Relaxed structures from a DFT study of the asymmetric 45.0° grain boundary (4 -4 1)/(-1 -14 10) (Σ99) in fluorite CoSi2

They can include metastable forms and reference structures, such as a clean host or a free molecule. Learned potentials proposed many of the starting structures, and made any amorphous part.

A form of the boundary (191 Co and 382 Si atoms), relaxed in r2SCAN:
573
Lattice="11.276 0 0.0125 3.7587 21.5918 0.0042 -1.3804 5.1698 29.664" pbc="T T T"
Si 12.193 5.445 0.028
Si 4.688 5.447 0.061
Si 8.456 5.408 0.08
Co 12.24 17.448 0.169
Co 4.698 17.475 0.225
Co 8.465 17.46 0.244
Si 10.356 18.747 0.41
Si 6.583 18.786 0.447
Si 14.105 18.8 0.416
Si 4.693 8.036 0.525
Si 8.44 8.041 0.525
Si 12.221 8.054 0.48
Co 2.833 9.369 0.719
Co 10.331 9.354 0.703
Co 6.562 9.36 0.751
Si 8.458 10.643 0.937
Si 6.572 21.403 0.917
Si 14.095 21.43 0.883
Si 10.337 21.468 0.898
Si 12.212 10.639 0.954
Si 4.698 10.673 1.005
Co 4.688 1.152 1.128
Co 0.93 1.131 1.207
Co 8.463 1.171 1.186
Si 8.487 13.201 1.33
Si 2.802 2.451 1.389
Si 6.57 2.48 1.365
Si 10.341 2.474 1.394
Si 4.703 13.23 1.364
Si 12.225 13.201 1.381
Co 6.602 14.566 1.529
Co 2.843 14.513 1.607
Co 10.334 14.51 1.573
Si 6.57 5.103 1.846
Si 12.221 15.806 1.76
Si 4.707 15.857 1.843
Si 2.805 5.111 1.9
Si 10.323 5.078 1.886
Si 8.481 15.859 1.854
Co 12.198 6.426 2.106
Co 4.695 6.417 2.172
Co 8.437 6.424 2.156
Si 12.236 18.441 2.21
Si 4.709 18.447 2.307
Si 8.49 18.438 2.314
Si 2.812 7.731 2.352
Si 6.561 7.743 2.415
Si 10.317 7.731 2.358
Co 10.37 19.781 2.445
Co 14.084 19.787 2.516
Co 6.586 19.75 2.555
Si 8.457 21.062 2.656
Si 12.223 21.116 2.7
Si 2.842 10.327 2.809
Si 6.561 10.282 2.846
Si 10.332 10.281 2.816
Si 4.737 21.078 2.772
Si 6.642 12.881 2.99
Co 8.456 11.567 3.064
Co 12.219 11.594 3.074
Si 4.672 2.141 3.176
Co 4.724 11.691 3.185
Si 10.327 12.883 3.22
Si 0.937 2.07 3.306
Si 8.441 2.102 3.292
Si 2.779 12.937 3.305
Co 6.554 3.451 3.448
Co 2.802 3.412 3.475
Co 10.313 3.386 3.516
Si 2.803 15.485 3.635
Si 6.569 15.479 3.587
Si 10.326 15.46 3.623
Si 0.919 4.739 3.659
Si 4.66 4.771 3.72
Si 8.461 4.757 3.684
Co 12.2 16.784 3.829
Si 14.112 18.078 4.019
Co 4.746 16.827 4.057
Co 8.51 16.841 4.057
Si 10.48 18.201 4.054
Si 8.408 7.384 4.24
Si 12.211 7.432 4.16
Si 6.66 18.157 4.167
Si 4.69 7.353 4.269
Si 10.402 20.843 4.385
Si 14.054 20.931 4.403
Co 2.843 8.717 4.456
Co 10.287 8.689 4.507
Co 6.552 8.743 4.576
Si 6.615 20.698 4.63
Si 12.146 9.977 4.693
Co 8.453 22.049 4.709
Si 4.714 10.026 4.771
Si 8.42 9.995 4.824
Si 6.534 1.789 4.961
Co 4.69 21.926 5.023
Si 2.832 1.759 5.095
Co 6.452 13.568 5.087
Si 10.344 1.818 5.162
Si 8.46 12.419 5.216
Si 12.136 12.482 5.195
Si 8.315 14.919 5.248
Co 12.142 22.052 5.215
Si 4.458 12.471 5.331
Co 10.276 13.815 5.344
Si 4.645 15.005 5.341
Si 6.541 4.49 5.382
Si 12.079 15.153 5.402
Si 2.854 4.417 5.467
Si 10.317 4.427 5.527
Co 2.688 13.918 5.47
Co 0.93 5.751 5.668
Co 8.385 5.695 5.845
Si 10.301 6.938 5.939
Si 12.451 17.629 5.916
Co 4.704 5.696 6.031
Si 2.807 7.003 6.014
Si 9.078 18.117 6.002
Si 4.71 19.855 6.045
Si 6.576 7.078 6.068
Co 11.053 19.445 6.129
Si 8.741 20.434 6.117
Si 5.581 17.192 6.219
Co 3.401 17.936 6.245
Si 13.285 20.025 6.338
Si 2.734 9.806 6.354
Co 6.931 19.104 6.48
Si 10.133 9.539 6.646
Si 6.502 9.62 6.808
Co 7.978 16.477 6.819
Si 4.694 1.269 6.869
Si 6.405 14.858 6.905
Si 1.042 1.514 6.982
Co 12.055 10.659 7.027
Si 6.473 12.341 7.049
Si 2.657 15.739 6.96
Si 8.35 3.879 7.077
Si 1.041 4.098 7.094
Co 8.405 11.045 7.113
Si 2.542 12.324 7.138
Si 10.361 12.275 7.091
Si 9.957 15.206 7.065
Co 6.871 1.979 7.201
Co 3.058 2.847 7.163
Si 5.162 3.681 7.229
Co 4.527 11.062 7.192
Co 10.442 2.903 7.303
Si 13.125 22.495 7.418
Si 10.895 21.313 7.502
Co 3.721 21.143 7.662
Si 1.403 8.435 8.028
Co 5.837 7.707 8.148
Co 9.614 19.464 8.088
Si 7.698 6.225 8.204
Si 4.118 9.09 8.178
Si 7.836 20.753 8.195
Co 3.281 6.92 8.302
Si 10.168 7.386 8.274
Si 11.573 18.241 8.258
Si 3.171 18.943 8.27
Si 5.558 19.878 8.289
Co 0.806 6.157 8.373
Co 5.065 17.688 8.415
Si 5.223 5.611 8.622
Co 11.301 15.981 8.632
Si 9.302 17.21 8.565
Si 2.677 4.612 8.739
Co 6.914 4.06 8.814
Si 6.87 16.333 8.816
Co 6.276 14.023 8.923
Si 4.448 15.497 8.87
Co 1.565 2.518 9.044
Co 12.586 12.432 9.034
Si 8.18 12.625 9
Si 10.68 13.771 9.016
Si 1.874 14.656 8.964
Si 11.169 4.006 9.146
Si 8.874 2.865 9.169
Si 5.558 11.896 9.344
Co 11.837 22.304 9.312
Si 7.267 22.945 9.289
Si 6.214 2.011 9.362
Co 7.44 10.487 9.384
Si 3.205 11.135 9.423
Si 12.024 10.282 9.516
Si 4.82 21.952 9.566
Si 9.349 9.344 9.658
Si 13.711 21.034 9.665
Co 2.632 8.909 9.887
Si 11.109 20.161 9.856
Co 8.801 7.128 10.011
Si 6.895 8.395 10.006
Co 13.024 18.841 9.96
Co 6.697 20.744 9.993
Si 8.611 19.314 10.125
Si 4.503 7.618 10.198
Si 1.888 6.77 10.309
Si 3.699 17.536 10.347
Si 6.202 18.434 10.29
Co 3.792 5.454 10.438
Si 10.698 5.955 10.403
Si 12.51 16.645 10.495
Co 8.1 17.089 10.491
Si 8.083 4.991 10.567
Si 10.01 15.785 10.605
Co 3.143 15.338 10.728
Si 5.622 4.11 10.764
Co 9.344 13.553 10.806
Si 7.455 14.872 10.778
Si 3.004 3.287 10.892
Co 9.956 3.773 10.94
Si 5.023 14.021 10.915
Co 4.855 1.93 11.044
Si 2.466 13.147 11.001
Si 0.529 2.388 11.098
Si 11.295 12.312 11.081
Si 8.686 11.372 11.214
Co 4.342 11.86 11.249
Si 13.057 23.115 11.232
Co 10.64 10.123 11.328
Si 6.258 10.521 11.402
Si 10.573 22.213 11.366
Co 3.611 21.796 11.473
Si 3.783 9.68 11.703
Si 8.082 21.359 11.66
Si 1.266 8.837 11.76
Si 3.007 19.588 11.83
Co 9.955 20.05 11.803
Si 5.467 20.476 11.839
Si 10.005 7.957 11.878
Co 5.673 8.354 11.932
Si 11.836 18.721 11.984
Si 7.556 7.038 12.061
Co 4.897 18.284 12.131
Co 0.62 6.663 12.176
Si 9.368 17.859 12.219
Si 4.994 6.188 12.291
Si 2.497 5.332 12.405
Co 11.235 16.522 12.387
Si 6.794 16.973 12.381
Co 6.857 4.881 12.499
Si 4.335 16.087 12.543
Si -0.007 4.492 12.642
Si 1.857 15.238 12.645
Si 10.579 14.331 12.694
Co 6.229 14.778 12.722
Co 1.838 3.151 12.817
Si 8.701 3.566 12.807
Si 8.131 13.477 12.837
Si 6.169 2.693 12.878
Co 12.477 13.05 12.917
Si 5.586 12.598 13.059
Co 11.809 22.985 13.125
Si 7.453 23.416 13.077
Si 11.854 10.867 13.244
Co 7.496 11.303 13.182
Si 3.105 11.769 13.205
Si 4.933 22.566 13.23
Si 9.404 10.024 13.372
Si 13.672 21.655 13.406
Co 6.804 21.24 13.534
Co 2.466 9.586 13.567
Si 11.206 20.794 13.562
Si 6.902 9.144 13.656
Si 8.687 19.92 13.734
Co 8.788 7.845 13.816
Si 4.347 8.259 13.806
Co 13.072 19.469 13.773
Si 6.172 19.045 13.914
Si 1.863 7.404 13.961
Si 10.645 6.528 14.112
Co 8.069 17.738 14.115
Si 3.669 18.163 14.058
Si 8.15 5.665 14.241
Co 3.725 6.067 14.181
Si 12.468 17.288 14.175
Si 9.963 16.43 14.317
Si 5.595 4.754 14.411
Co 10.007 4.342 14.531
Si 7.451 15.551 14.514
Co 3.07 15.987 14.483
Si 3.091 3.899 14.592
Co 9.349 14.246 14.645
Si 4.97 14.692 14.663
Co 4.964 2.585 14.833
Si 0.593 3.014 14.761
Si 2.433 13.796 14.768
Si 11.254 12.965 14.897
Si 13.094 23.747 14.905
Si 8.717 12.07 15.002
Co 4.338 12.516 15.021
Co 3.68 22.419 15.135
Si 10.596 22.863 15.073
Co 10.618 10.774 15.182
Si 6.236 11.211 15.152
Si 3.724 10.332 15.348
Si 8.092 22.007 15.254
Si 5.537 21.096 15.425
Si 1.219 9.474 15.49
Co 9.962 20.695 15.484
Si 10.018 8.598 15.608
Co 5.618 9.024 15.55
Si 3.042 20.234 15.553
Si 11.824 19.357 15.705
Si 7.515 7.716 15.752
Co 4.899 18.916 15.85
Si 5 6.841 15.932
Co 0.615 7.292 15.893
Si 9.341 18.503 15.86
Si 6.785 17.617 16.01
Co 6.883 5.521 16.131
Si 2.481 5.968 16.104
Co 11.221 17.176 16.099
Si 0.015 5.107 16.259
Si 4.283 16.738 16.293
Si 8.754 4.196 16.435
Si 1.833 15.894 16.422
Co 1.878 3.777 16.541
Si 10.582 14.993 16.46
Co 6.191 15.458 16.483
Si 6.235 3.346 16.588
Si 8.101 14.164 16.607
Co 1.21 13.712 16.748
Si 5.556 13.285 16.828
Co 11.849 23.611 16.849
Si 7.519 24.069 16.788
Co 7.458 11.983 16.943
Si 4.986 23.195 16.858
Si 11.83 11.524 17.02
Si 3.108 12.43 16.972
Si 13.694 22.269 17.024
Si 9.352 10.674 17.122
Co 6.83 21.881 17.166
Si 6.893 9.788 17.285
Co 2.452 10.239 17.279
Si 11.19 21.43 17.261
Si 4.319 8.903 17.447
Si 8.693 20.574 17.374
Co 8.791 8.478 17.535
Co 13.067 20.099 17.489
Si 6.131 19.724 17.605
Si 1.851 8.041 17.681
Co 8.014 18.408 17.733
Si 8.22 6.286 17.827
Si 10.68 7.174 17.835
Si 3.683 18.805 17.787
Co 3.732 6.712 17.862
Si 12.421 17.924 17.905
Si 5.605 5.403 18.005
Si 9.904 17.081 17.963
Co 10.077 4.966 18.192
Si 3.115 4.549 18.3
Si 7.429 16.241 18.263
Co 3.047 16.639 18.338
Si 0.63 3.647 18.434
Co 9.345 14.902 18.416
Si 5.002 15.389 18.451
Si 2.393 14.45 18.584
Si 13.158 24.373 18.567
Co 8.832 24.832 18.621
Si 11.221 13.615 18.664
Co 3.731 22.989 18.726
Si 8.664 12.741 18.75
Si 10.683 23.475 18.774
Co 10.544 11.424 18.937
Si 6.232 11.89 18.888
Co 4.343 13.208 18.86
Si 8.065 22.652 18.902
Si 3.677 10.976 19.06
Si 5.604 21.77 19.098
Co 5.587 9.672 19.174
Si 1.178 10.117 19.17
Co 9.895 21.308 19.227
Si 9.988 9.226 19.319
Si 2.989 20.807 19.262
Si 7.485 8.327 19.376
Si 11.799 19.991 19.357
Si 5.076 7.447 19.54
Si 9.185 19.143 19.467
Co 6.99 6.018 19.672
Co 0.663 7.921 19.706
Si 6.792 18.366 19.659
Co 4.886 19.633 19.655
Si 2.578 6.6 19.81
Co 11.056 17.853 19.779
Si -0.024 5.727 20.001
Si 4.338 17.418 20.007
Si 8.867 4.809 20.1
Si 1.663 16.479 20.15
Si 10.482 15.627 20.242
Si 8.129 14.865 20.322
Co 6.247 16.275 20.281
Si 7.473 24.751 20.303
Si 6.42 3.817 20.377
Co 1.85 4.458 20.354
Si 2.518 22.755 20.52
Si 4.813 23.896 20.496
Si 3.007 12.991 20.649
Co 1.101 14.329 20.632
Co 12.123 24.243 20.622
Si 0.537 12.106 20.689
Co 7.411 12.739 20.743
Si 5.508 14.137 20.666
Si 6.817 10.429 20.849
Si 9.239 11.265 20.795
Si 11.011 22.15 20.927
Co 6.773 22.702 20.851
Co 2.387 10.78 21.034
Si 8.464 21.15 21.043
Si 4.385 9.551 21.1
Co 8.622 9.074 21.25
Co 12.881 20.605 21.292
Si 8.129 6.884 21.376
Si 10.516 7.819 21.396
Si 2.114 8.521 21.408
Si 3.519 19.376 21.392
Co 10.406 19.842 21.364
Si 5.851 6.009 21.471
Si 9.569 17.671 21.487
Co 7.85 19.055 21.517
Si 5.989 20.537 21.462
Co 4.073 7.298 21.577
Si 12.284 18.326 21.638
Co 9.967 5.619 22.004
Si 0.563 4.267 22.247
Si 2.792 5.449 22.164
Si 8.525 23.081 22.436
Co 3.245 23.859 22.363
Si 11.145 14.437 22.528
Co 9.16 15.7 22.474
Co 10.629 23.914 22.503
Co 6.816 24.783 22.465
Si 3.73 11.556 22.601
Si 7.215 14.421 22.616
Si 3.326 14.487 22.574
Co 5.282 15.717 22.553
Co 1.632 16.103 22.638
Si 12.646 22.664 22.572
Si 5.337 22.883 22.589
Si 11.03 11.022 22.705
Si 12.645 25.247 22.684
Co 5.71 10.284 22.846
Si 7.282 11.904 22.761
Si 8.993 25.493 22.796
Si 7.185 17.141 22.857
Si 3.554 17.223 23.02
Co 6.756 7.657 23.185
Si 0.402 6.736 23.327
Si 10.953 16.956 23.312
Co 10.287 8.825 23.42
Si 8.106 9.57 23.446
Si 4.946 6.328 23.548
Co 2.634 7.317 23.537
Si 8.977 6.907 23.62
Si 7.111 19.684 23.597
Co 8.983 21.066 23.635
Si 4.609 8.644 23.663
Si 1.236 9.133 23.75
Si 3.386 19.824 23.727
Si 10.88 19.758 23.652
Co 5.302 21.066 23.82
Co 12.757 21.011 23.997
Si 3.37 22.335 24.138
Co 10.999 12.843 24.195
Si 10.833 22.345 24.199
Si 1.608 11.609 24.263
Si 9.042 11.757 24.325
Co 3.411 12.946 24.321
Si 9.229 14.291 24.334
Si 7.146 22.271 24.283
Si 5.372 11.842 24.418
Si 5.227 14.342 24.45
Co 1.545 4.71 24.45
Si 1.551 14.28 24.471
Si 3.343 24.944 24.503
Co 8.997 4.836 24.643
Co 7.235 13.194 24.579
Si 10.855 25.003 24.571
Si 7.153 24.973 24.705
Si 5.267 16.767 24.841
Si 8.973 16.736 24.894
Co 5.234 4.712 24.956
Si 7.072 6.063 25.036
Si 1.541 16.784 24.973
Co 7.135 18.019 25.089
Co 10.844 18.045 25.21
Co 3.4 18.072 25.158
Si -0.367 5.831 25.263
Si 3.285 5.918 25.28
Si 5.279 19.378 25.425
Si 8.997 19.408 25.396
Si 7.027 8.605 25.499
Si 1.476 19.33 25.505
Si 3.207 8.56 25.611
Si -0.425 8.684 25.646
Co 5.177 9.921 25.608
Co 8.941 9.934 25.608
Co 1.487 9.978 25.837
Si 9.027 21.991 25.946
Si 3.361 11.301 26.043
Si 10.884 11.277 26.03
Si 5.226 22.005 25.981
Si 12.768 22.023 26.007
Si 7.118 11.283 26.078
Co 3.374 23.375 26.15
Co 7.133 23.31 26.217
Co 10.885 23.35 26.19
Si 10.908 13.825 26.361
Si 3.36 13.879 26.446
Si 5.246 24.66 26.373
Si 12.75 24.691 26.359
Co 8.963 15.071 26.48
Si 9.015 24.62 26.49
Co 1.468 15.168 26.592
Co 5.231 15.194 26.602
Si 7.045 13.881 26.675
Si 3.355 16.48 26.849
Si 7.126 16.48 26.82
Si 8.95 5.684 26.893
Si 10.845 16.435 26.857
Si 1.464 5.646 26.965
Si 5.23 5.699 27.01
Co -0.397 6.975 27.15
Co 7.101 7.012 27.111
Co 3.317 6.981 27.22
Si 3.37 19.031 27.308
Si 7.126 19.019 27.251
Si 10.875 19.03 27.313
Si 5.197 8.324 27.352
Si 8.978 8.315 27.359
Si 1.451 8.321 27.455
Co 5.251 20.337 27.509
Co 8.992 20.345 27.494
Co 1.489 20.335 27.56
Si 5.206 10.903 27.811
Si 8.98 10.905 27.822
Si 3.364 21.683 27.779
Si 7.117 21.659 27.82
Si 10.882 21.651 27.765
Si 1.466 10.955 27.906
Co 7.085 12.196 28.136
Co 10.844 12.249 28.059
Co 3.353 12.252 28.093
Si 8.984 13.532 28.301
Si 1.462 13.56 28.285
Si 5.2 13.561 28.335
Si 3.347 24.288 28.271
Si 7.117 24.282 28.3
Si 10.885 24.311 28.277
Co 5.224 25.591 28.48
Co 8.999 25.61 28.537
Co 12.757 25.63 28.458
Si 7.115 5.359 28.749
Si 1.475 16.122 28.712
Si 5.229 16.119 28.728
Si 8.989 16.088 28.661
Si -0.408 5.331 28.782
Si 3.35 5.294 28.767
Co 7.125 17.402 28.914
Co 10.854 17.392 28.946
Co 3.356 17.407 28.962
Si 5.247 18.721 29.14
Si 8.994 18.726 29.14
Si -0.418 7.961 29.25
Si 7.104 7.976 29.219
Si 1.466 18.707 29.185
Si 3.331 8.014 29.255
Co 5.222 9.302 29.421
Co 8.989 9.287 29.441
Co 1.447 9.314 29.497
Si 1.494 21.317 29.638
Si 8.999 21.314 29.605
Si 5.231 21.354 29.585
